Relaxed structures from a DFT study of Ag at the coincidence interface of Mo(110) with Al-terminated α-Al2O3(0001)

They can include metastable forms and reference structures, such as a clean host or a free molecule. Learned potentials proposed many of the starting structures, and made any amorphous part.

A slab (AgAl32Mo69O48), relaxed in r2SCAN with the first 27 atoms held:
150
Lattice="6.3667 5.1451 0 -5.4572 7.7176 0 0 0 35.6" pbc="T T F"
O 1.099 3.025 13.116
O 5.239 6.445 13.091
O 0.149 11.355 13.106
O -1.373 4.248 13.217
O 3.167 4.872 13.168
O 0.704 5.77 13.162
O -1.648 6.896 13.197
O 2.981 7.551 13.239
O -4.165 8.044 13.21
O 0.429 8.667 13.195
O -2.083 9.647 13.171
O 2.474 10.257 13.258
Al -0.515 2.808 13.738
Al 4.003 3.462 13.732
Al 1.34 7.282 13.739
Al -3.272 6.664 13.76
Mo 2.335 2.534 16.026
Mo -1.256 5.036 15.988
Mo 1.412 5.126 16.042
Mo -4.881 7.73 16.048
Mo 3.264 7.663 15.986
Mo 2.358 10.253 16.019
Mo 4.191 5.142 16.103
Mo -2.11 7.685 16.119
Mo 0.545 7.733 16.233
Mo -0.348 10.283 16.15
Mo -0.367 2.527 16.312
Al 1.685 4.624 6.51
Al 6.235 5.263 6.5
Al -1.048 8.481 6.503
Al 3.499 9.127 6.514
O 2.569 3.195 6.646
O 0.497 1.675 6.664
O 0.028 4.401 6.686
O 4.578 5.042 6.675
O -2.232 5.535 6.676
O 2.314 6.181 6.669
O -0.164 7.057 6.665
O 4.385 7.702 6.652
O -2.702 8.254 6.683
O 1.844 8.899 6.693
O -0.41 10.032 6.669
O 1.659 11.553 6.659
Al 4.071 3.538 7.548
Al -0.478 2.894 7.553
Al -3.207 6.753 7.563
Al 1.34 7.395 7.566
Al 1.954 1.799 7.814
Al -0.776 5.657 7.825
Al 3.773 6.303 7.813
Al 1.044 10.157 7.826
O 0.932 3.06 8.835
O -1.36 4.055 8.811
O 3.187 4.698 8.788
O 0.764 5.971 8.831
O 5.309 6.617 8.82
O -4.088 7.906 8.801
O 0.462 8.551 8.822
O -1.965 9.823 8.826
O 2.582 10.464 8.842
O 0.022 11.415 8.839
O -1.8 6.913 8.855
O 2.75 7.563 8.853
Al 1.613 4.587 9.694
Al 6.154 5.235 9.693
Al -1.126 8.442 9.715
Al 3.43 9.085 9.72
Al -0.458 2.836 10.157
Al 4.092 3.468 10.153
Al -3.196 6.685 10.169
Al 1.35 7.338 10.168
O 0.399 1.43 10.992
O 2.493 3.373 11.015
O 0.218 4.381 11.002
O 4.761 5.015 10.982
O 2.218 5.961 11.027
O -0.249 7.217 11.05
O 4.309 7.889 11.043
O -2.524 8.224 11.027
O -0.529 9.782 11.023
O 1.581 11.708 11.044
O -2.349 5.306 11.06
O 2.038 8.868 11.052
Al 1.915 1.779 11.99
Al -0.788 5.644 12.014
Al 3.77 6.29 11.987
Al 1.005 10.122 12.015
Al 1.652 4.528 12.254
Al 6.171 5.154 12.259
Al -1.102 8.386 12.297
Al 3.473 9.05 12.307
Mo 1.486 1.243 18.242
Mo -2.204 3.848 18.22
Mo 3.262 3.835 18.206
Mo -3.075 6.403 18.198
Mo 2.373 6.411 18.224
Mo 0.569 11.55 18.219
Mo 0.567 3.855 18.261
Mo -0.367 6.391 18.253
Mo 5.074 6.386 18.29
Mo -1.284 9.001 18.267
Mo 1.49 8.978 18.256
Mo -0.363 2.548 20.473
Mo 2.368 2.548 20.488
Mo -1.268 5.121 20.463
Mo 1.462 5.119 20.481
Mo 4.187 5.113 20.475
Mo -4.897 7.689 20.479
Mo -2.176 7.691 20.484
Mo 0.554 7.696 20.483
Mo 3.279 7.697 20.491
Mo -0.36 10.27 20.463
Mo 2.374 10.27 20.48
Mo 1.457 1.264 22.698
Mo -2.178 3.827 22.71
Mo 0.551 3.841 22.711
Mo 3.299 3.838 22.705
Mo -3.083 6.401 22.699
Mo -0.36 6.415 22.702
Mo 2.37 6.405 22.695
Mo 5.105 6.398 22.704
Mo -1.271 8.982 22.721
Mo 1.444 8.979 22.709
Mo 0.555 11.548 22.719
Mo -0.351 2.54 24.933
Mo 2.365 2.549 24.943
Mo -1.275 5.128 24.933
Mo 1.473 5.138 24.891
Mo 4.16 5.135 24.932
Mo -4.906 7.673 24.927
Mo -2.176 7.713 24.928
Mo 0.581 7.677 24.933
Mo 3.269 7.676 24.893
Mo 2.376 10.265 24.941
Mo -0.358 10.267 24.953
Mo 3.288 3.742 27.126
Mo -0.476 6.381 27.102
Mo 5.219 6.433 27.102
Mo -1.264 8.946 27.134
Mo 1.454 9.069 27.127
Mo 0.548 11.585 27.131
Mo 1.514 1.268 27.181
Mo -2.198 3.767 27.164
Mo 0.574 3.902 27.163
Mo -3.139 6.4 27.18
Ag 2.372 6.406 27.394
Mo 2.266 2.618 29.044
Mo 2.473 10.196 29.041
Mo -0.292 2.624 29.075
Mo -1.331 5.045 29.075

A slab (Al32Mo70O48), relaxed in r2SCAN with the first 27 atoms held:
150
Lattice="6.3667 5.1451 0 -5.4572 7.7176 0 0 0 35.6" pbc="T T F"
O 1.099 3.025 13.116
O 5.239 6.445 13.091
O 0.149 11.355 13.106
O -1.373 4.248 13.217
O 3.167 4.872 13.168
O 0.704 5.77 13.162
O -1.648 6.896 13.197
O 2.981 7.551 13.239
O -4.165 8.044 13.21
O 0.429 8.667 13.195
O -2.083 9.647 13.171
O 2.474 10.257 13.258
Al -0.515 2.808 13.738
Al 4.003 3.462 13.732
Al 1.34 7.282 13.739
Al -3.272 6.664 13.76
Mo 2.335 2.534 16.026
Mo -1.256 5.036 15.988
Mo 1.412 5.126 16.042
Mo -4.881 7.73 16.048
Mo 3.264 7.663 15.986
Mo 2.358 10.253 16.019
Mo 4.191 5.142 16.103
Mo -2.11 7.685 16.119
Mo 0.545 7.733 16.233
Mo -0.348 10.283 16.15
Mo -0.367 2.527 16.312
Al 1.685 4.624 6.509
Al 6.235 5.264 6.499
Al -1.048 8.481 6.503
Al 3.499 9.127 6.513
O 2.569 3.195 6.645
O 0.497 1.675 6.663
O 0.028 4.401 6.685
O 4.578 5.043 6.675
O -2.232 5.535 6.675
O 2.314 6.182 6.668
O -0.163 7.057 6.664
O 4.385 7.702 6.651
O -2.702 8.254 6.682
O 1.845 8.9 6.693
O -0.41 10.033 6.668
O 1.659 11.553 6.658
Al 4.071 3.539 7.547
Al -0.478 2.895 7.552
Al -3.206 6.753 7.562
Al 1.34 7.396 7.564
Al 1.954 1.799 7.813
Al -0.776 5.657 7.824
Al 3.773 6.303 7.812
Al 1.044 10.157 7.825
O 0.932 3.061 8.834
O -1.36 4.055 8.81
O 3.187 4.698 8.787
O 0.764 5.972 8.83
O 5.309 6.617 8.819
O -4.088 7.907 8.8
O 0.462 8.551 8.821
O -1.965 9.823 8.825
O 2.583 10.464 8.841
O 0.022 11.415 8.838
O -1.801 6.913 8.854
O 2.75 7.563 8.852
Al 1.613 4.588 9.693
Al 6.155 5.235 9.692
Al -1.126 8.442 9.714
Al 3.43 9.085 9.72
Al -0.458 2.836 10.156
Al 4.092 3.468 10.152
Al -3.196 6.686 10.168
Al 1.35 7.338 10.167
O 0.399 1.43 10.992
O 2.493 3.373 11.014
O 0.218 4.382 11.002
O 4.761 5.015 10.981
O 2.218 5.961 11.027
O -0.249 7.217 11.049
O 4.309 7.889 11.042
O -2.524 8.224 11.027
O -0.528 9.782 11.023
O 1.581 11.708 11.043
O -2.349 5.306 11.059
O 2.038 8.868 11.051
Al 1.915 1.78 11.989
Al -0.788 5.644 12.014
Al 3.77 6.29 11.987
Al 1.005 10.123 12.015
Al 1.652 4.528 12.253
Al 6.171 5.154 12.258
Al -1.101 8.386 12.296
Al 3.474 9.05 12.307
Mo 1.486 1.245 18.242
Mo -2.2 3.847 18.224
Mo 3.261 3.833 18.205
Mo -3.075 6.403 18.2
Mo 2.372 6.412 18.225
Mo 0.569 11.551 18.218
Mo 0.564 3.856 18.264
Mo -0.365 6.395 18.251
Mo 5.072 6.383 18.287
Mo -1.283 9.002 18.266
Mo 1.492 8.982 18.256
Mo 2.372 2.549 20.484
Mo -0.355 2.551 20.478
Mo -1.276 5.122 20.468
Mo 1.463 5.12 20.475
Mo 4.189 5.119 20.476
Mo -4.897 7.694 20.479
Mo -2.174 7.692 20.485
Mo 0.553 7.694 20.484
Mo 3.279 7.701 20.485
Mo -0.359 10.272 20.466
Mo 2.371 10.274 20.476
Mo 1.454 1.26 22.702
Mo -2.176 3.833 22.701
Mo 0.55 3.843 22.703
Mo 3.291 3.839 22.709
Mo -3.079 6.413 22.703
Mo -0.35 6.417 22.703
Mo 2.371 6.408 22.699
Mo 5.097 6.403 22.706
Mo -1.278 8.988 22.715
Mo 1.452 8.985 22.713
Mo 0.564 11.548 22.712
Mo -0.352 2.553 24.926
Mo 2.364 2.559 24.942
Mo -1.271 5.125 24.925
Mo 1.476 5.147 24.938
Mo 4.194 5.12 24.904
Mo -4.916 7.682 24.932
Mo -2.164 7.713 24.933
Mo 0.549 7.701 24.904
Mo 3.268 7.675 24.94
Mo 2.379 10.265 24.939
Mo -0.357 10.271 24.965
Mo 3.261 3.824 27.145
Mo -0.391 6.405 27.121
Mo 2.371 6.413 27.069
Mo 5.136 6.42 27.121
Mo -1.264 8.967 27.126
Mo 1.483 8.998 27.147
Mo 0.55 11.572 27.122
Mo 1.489 1.265 27.183
Mo -2.177 3.813 27.172
Mo 0.555 3.864 27.173
Mo -3.111 6.413 27.183
Mo 2.247 2.574 29.05
Mo 2.497 10.251 29.048
Mo -0.303 2.611 29.093
Mo -1.318 5.067 29.093
